Relaxed structures from a DFT study of a free-standing (110) film of 8 cation layers cut from polar orthorhombic (Pca21) HfO2; polar axis c, at -1.5% biaxial strain, bare

They can include metastable forms, forms that only their symmetry keeps from distorting, and reference structures, such as a clean host or a free molecule. Many lattices were held, and may come from another functional. Learned potentials proposed many of the starting structures, and made any amorphous part.

A bulk crystal (HfO2), relaxed in r2SCAN+rVV10 with the lattice of the film's plane held:
{"group": "P2_1", "cell": {"a": 5.006, "b": 4.963, "c": 5.208, "beta": 91.43}, "sites": [["Hf", "2a", 0.2662, 0.7583, 0.9671], ["Hf", "2a", 0.2704, 0.2568, 0.5325], ["O", "2a", 0.0771, 0.8878, 0.6266], ["O", "2a", 0.0773, 0.3844, 0.872], ["O", "2a", 0.4565, 0.5062, 0.2377], ["O", "2a", 0.4578, 0.0085, 0.2613]]}

A film (16 Hf and 32 O atoms), relaxed in r2SCAN+rVV10:
48
Lattice="4.9625 0 0 0 7.1333 0 0 0 27.1" pbc="T T F"
O 2.858 0.868 7.014
O 0.025 5.179 6.976
O 2.453 5.26 7.134
Hf 1.221 3.606 7.406
Hf 1.281 6.898 7.449
O 0.393 1.729 7.537
O 2.997 3.215 8.323
Hf 3.709 5.131 8.744
Hf 3.683 1.391 8.795
O 4.952 6.795 9.115
O 0.541 4.029 9.19
O 2.435 6.831 9.198
O 4.945 1.787 10.59
O 3.058 4.541 10.638
O 2.475 1.856 10.684
Hf 1.214 0.099 10.891
Hf 1.243 3.496 11.049
O 0.57 5.425 11.525
O 3.055 6.906 11.909
Hf 3.709 1.678 12.427
Hf 3.71 5.119 12.56
O 0.59 0.678 12.809
O 4.959 3.332 12.77
O 2.468 3.416 12.838
O 3.071 1.105 14.289
O 4.949 5.501 14.259
O 2.478 5.583 14.326
Hf 1.228 3.797 14.537
Hf 1.229 0.104 14.67
O 0.573 2.01 15.186
O 3.052 3.491 15.569
Hf 3.724 5.42 16.047
Hf 3.695 1.683 16.206
O 4.957 7.06 16.412
O 0.577 4.375 16.459
O 2.464 7.129 16.508
O 4.916 2.085 17.898
O 3.023 4.885 17.907
O 2.471 2.121 17.982
Hf 1.202 0.392 18.302
Hf 1.229 3.786 18.352
O 0.516 5.702 18.773
O 2.879 0.053 19.556
Hf 3.762 2.019 19.649
Hf 3.703 5.309 19.69
O 4.936 3.656 19.962
O 0.379 0.918 20.083
O 2.508 3.737 20.124
